Relaxed point defects in Bi2Te2Se (R-3m)

Each is one defect in a periodic cell, named by the atoms that it adds and removes. Nearby atoms may have rearranged, and its site needn't be the most stable one. Unless it was free, the lattice is the bulk crystal's, which may come from another functional.

Cl in place of one Te atom (Bi20ClSe10Te19, charge +1), relaxed in r2SCAN+rVV10:
50
Lattice="10.7565 -3.7262 0 -4.3026 2.4841 -10.3113 0 14.9046 0" pbc="T T T"
Se -0.004 2.489 -10.302
Se 4.323 2.489 -10.291
Bi 2.177 1.229 -8.465
Bi -2.147 8.686 -8.493
Bi 2.141 8.733 -8.458
Bi 6.424 8.661 -8.474
Bi -0.001 12.4 -8.487
Bi 4.31 12.41 -8.489
Bi 6.459 1.261 -8.436
Bi 4.32 4.944 -8.448
Bi -0.026 4.958 -8.429
Bi -2.112 16.15 -8.424
Te 4.31 -0.034 -6.681
Te -2.189 3.706 -6.653
Te 2.148 3.716 -6.697
Te 6.456 3.738 -6.686
Te -0.009 7.466 -6.705
Te 4.287 7.47 -6.71
Te -2.174 11.18 -6.724
Te 2.137 11.178 -6.71
Te 6.44 11.174 -6.728
Te -0.013 14.893 -6.709
Te 2.157 6.195 -3.668
Te 0.021 9.932 -3.67
Te 0.002 2.473 -3.622
Te 4.353 2.473 -3.62
Te 8.601 2.461 -3.62
Te 6.471 6.222 -3.648
Te 4.329 9.969 -3.628
Te 8.601 9.977 -3.638
Te 2.192 13.672 -3.631
Cl 6.472 -1.206 -3.192
Bi 2.182 1.262 -1.877
Bi 0.002 4.968 -1.868
Bi 4.287 4.992 -1.892
Bi 8.619 4.984 -1.902
Bi 2.152 8.672 -1.904
Bi 6.456 8.704 -1.877
Bi -0.016 12.418 -1.929
Bi 8.702 -2.52 -1.753
Bi 4.231 12.378 -1.767
Bi 6.452 1.359 -1.731
Se 10.688 -3.68 -0.074
Se 6.459 3.665 -0.053
Se 2.214 11.221 -0.089
Se 2.159 3.721 -0.007
Se 4.298 7.448 -0.027
Se 0.018 7.456 -0.032
Se 8.615 7.455 -0.038
Se 6.447 11.176 -0.013

Cl in place of one Te atom (Bi20ClSe10Te19, charge -1), relaxed in r2SCAN+rVV10:
50
Lattice="10.7565 -3.7262 0 -4.3026 2.4841 -10.3113 0 14.9046 0" pbc="T T T"
Se -4.263 2.506 -10.289
Se -2.104 6.189 -10.307
Se 4.397 2.574 -10.188
Bi -2.179 16.186 -8.55
Bi 2.134 1.224 -8.451
Bi 0.046 4.93 -8.476
Bi -2.115 8.681 -8.473
Bi 2.149 8.668 -8.522
Bi 6.464 8.697 -8.468
Bi 0.037 12.435 -8.481
Bi 4.293 12.46 -8.524
Bi 6.498 1.203 -8.411
Bi 4.315 5 -8.399
Te 6.443 11.201 -6.777
Te 4.275 -0.007 -6.701
Te -2.152 3.697 -6.671
Te 2.15 3.722 -6.663
Te 6.472 3.73 -6.68
Te -0.004 7.418 -6.717
Te 4.311 7.498 -6.683
Te -2.157 11.19 -6.728
Te 2.147 11.17 -6.739
Te -0.011 14.909 -6.719
Cl 5.702 -1.299 -3.884
Te 4.436 2.395 -3.594
Te 8.678 2.429 -3.603
Te 0.019 2.505 -3.581
Te 2.227 6.195 -3.632
Te 6.513 6.212 -3.618
Te 4.304 9.92 -3.65
Te -0.004 9.96 -3.586
Te 8.544 10.127 -3.579
Te 2.051 13.661 -3.643
Bi 6.743 0.759 -1.956
Bi 2.222 1.248 -1.884
Bi 4.386 4.872 -1.879
Bi 0.099 4.994 -1.86
Bi 2.155 8.69 -1.875
Bi 6.46 8.743 -1.876
Bi 4.164 12.404 -1.898
Bi -0.112 12.528 -1.876
Bi 8.517 -2.128 -1.819
Bi 8.6 4.932 -1.847
Se 4.368 -0.018 -0.064
Se 2.184 11.208 -0.092
Se 6.475 3.668 -0.002
Se 4.309 7.441 -0.01
Se 8.569 7.434 -0.017
Se 0.028 7.459 -0.007
Se 6.428 11.214 -0.037

Cl in place of one Te atom (Bi20ClSe10Te19, charge +1), relaxed in HSE06:
50
Lattice="10.7565 -3.7262 0 -4.3026 2.4841 -10.3113 0 14.9046 0" pbc="T T T"
Se -0.001 2.49 -10.303
Se 4.321 2.487 -10.29
Bi 2.172 1.233 -8.478
Bi 4.323 4.935 -8.459
Bi -2.147 8.685 -8.503
Bi 2.141 8.732 -8.47
Bi 6.42 8.651 -8.484
Bi 0 12.399 -8.499
Bi 4.305 12.406 -8.496
Bi 6.453 1.265 -8.444
Bi -0.018 4.956 -8.443
Bi -2.102 16.151 -8.426
Te -2.174 11.177 -6.758
Te 6.445 11.155 -6.783
Te 4.288 -0.03 -6.73
Te -2.175 3.722 -6.705
Te 2.148 3.718 -6.727
Te 6.456 3.739 -6.715
Te -0.007 7.465 -6.74
Te 4.286 7.467 -6.748
Te 2.129 11.163 -6.744
Te -0.016 14.892 -6.737
Te 0.025 2.484 -3.575
Te 4.346 2.493 -3.583
Te 8.616 2.483 -3.579
Te 2.156 6.195 -3.631
Te 6.47 6.217 -3.608
Te 0.018 9.931 -3.636
Te 4.322 9.955 -3.591
Te 8.618 9.962 -3.601
Te 2.173 13.672 -3.596
Cl 6.469 -1.21 -3.163
Bi 2.188 1.265 -1.864
Bi 0.002 4.974 -1.851
Bi 4.281 4.995 -1.879
Bi 8.62 4.992 -1.886
Bi 2.148 8.674 -1.894
Bi 6.457 8.706 -1.869
Bi -0.019 12.415 -1.92
Bi 4.216 12.374 -1.757
Bi 8.716 -2.527 -1.744
Bi 6.45 1.372 -1.726
Se 10.675 -3.677 -0.077
Se 6.459 3.651 -0.062
Se 2.225 11.226 -0.092
Se 2.16 3.721 -0.001
Se 4.296 7.45 -0.025
Se 0.02 7.457 -0.029
Se 8.613 7.457 -0.034
Se 6.448 11.179 -0.013

Cl in place of one Te atom (Bi20ClSe10Te19, atomic moments summing to 0.6 μB), relaxed in HSE06:
50
Lattice="10.7565 -3.7262 0 -4.3026 2.4841 -10.3113 0 14.9046 0" pbc="T T T"
Se 0.002 2.486 -10.297
Se 4.32 2.492 -10.285
Bi 2.167 1.234 -8.472
Bi 6.454 1.259 -8.455
Bi 4.318 4.943 -8.464
Bi -2.146 8.686 -8.508
Bi 2.147 8.721 -8.48
Bi 6.425 8.653 -8.496
Bi 0.004 12.401 -8.502
Bi 4.308 12.401 -8.502
Bi -2.118 16.159 -8.45
Bi -0.019 4.963 -8.45
Te -0.005 7.469 -6.751
Te 4.296 7.465 -6.759
Te -2.169 11.181 -6.773
Te 2.135 11.171 -6.765
Te 6.45 11.154 -6.788
Te -0.02 14.892 -6.758
Te 4.303 -0.031 -6.739
Te -2.181 3.722 -6.719
Te 2.143 3.73 -6.736
Te 6.454 3.741 -6.733
Te 0.017 2.47 -3.568
Te 4.355 2.477 -3.566
Te 8.608 2.469 -3.573
Te 2.158 6.194 -3.62
Te 6.473 6.219 -3.597
Te 0.017 9.933 -3.622
Te 4.317 9.96 -3.581
Te 8.609 9.982 -3.578
Te 2.174 13.67 -3.583
Cl 6.456 -1.215 -3.142
Bi 2.187 1.259 -1.859
Bi 0.006 4.97 -1.854
Bi 4.288 4.993 -1.873
Bi 8.62 4.988 -1.886
Bi 2.148 8.675 -1.888
Bi 6.457 8.71 -1.862
Bi -0.015 12.422 -1.907
Bi 8.705 -2.512 -1.734
Bi 6.459 1.36 -1.719
Bi 4.217 12.373 -1.742
Se 10.693 -3.69 -0.073
Se 6.454 3.674 -0.057
Se 2.212 11.216 -0.087
Se 2.16 3.725 -0.006
Se 0.017 7.449 -0.033
Se 4.299 7.447 -0.027
Se 8.612 7.455 -0.039
Se 6.448 11.182 -0.007

Cl in place of one Te atom (Bi20ClSe10Te19, charge -1), relaxed in HSE06:
50
Lattice="10.7565 -3.7262 0 -4.3026 2.4841 -10.3113 0 14.9046 0" pbc="T T T"
Se -4.235 2.482 -10.279
Se 2.167 6.231 -10.276
Se 4.374 2.59 -10.2
Bi -2.167 16.172 -8.582
Bi 0.062 4.945 -8.523
Bi -2.11 8.689 -8.502
Bi 2.136 8.678 -8.544
Bi 6.458 8.694 -8.485
Bi 0.05 12.444 -8.499
Bi 4.294 12.446 -8.514
Bi 2.119 1.216 -8.426
Bi 6.514 1.213 -8.408
Bi 4.317 5.022 -8.393
Te -0.009 7.415 -6.761
Te -2.163 11.185 -6.779
Te 2.145 11.195 -6.763
Te 6.45 11.175 -6.817
Te 4.302 -0.004 -6.732
Te -2.13 3.7 -6.744
Te 2.138 3.737 -6.699
Te 6.47 3.735 -6.712
Te 4.304 7.507 -6.712
Te -0.005 14.901 -6.731
Cl 5.64 -1.411 -3.858
Te 4.431 2.4 -3.568
Te 8.685 2.427 -3.561
Te 2.228 6.192 -3.608
Te 6.506 6.224 -3.589
Te 4.264 9.894 -3.614
Te -0.012 9.964 -3.567
Te 2.03 13.667 -3.597
Te 0.044 2.515 -3.547
Te 8.54 10.131 -3.533
Bi 6.825 0.708 -1.94
Bi 2.255 1.251 -1.866
Bi 4.402 4.851 -1.879
Bi 0.127 5.008 -1.857
Bi 8.601 4.96 -1.852
Bi 2.127 8.676 -1.866
Bi 6.45 8.763 -1.855
Bi 4.135 12.374 -1.896
Bi -0.126 12.546 -1.863
Bi 8.56 -2.078 -1.793
Se 4.37 -0.04 -0.054
Se 2.163 11.185 -0.082
Se 2.206 3.71 -0.011
Se 0.008 7.445 -0.004
Se 4.301 7.444 -0.001
Se 8.546 7.446 -0.019
Se 6.423 11.214 -0.023
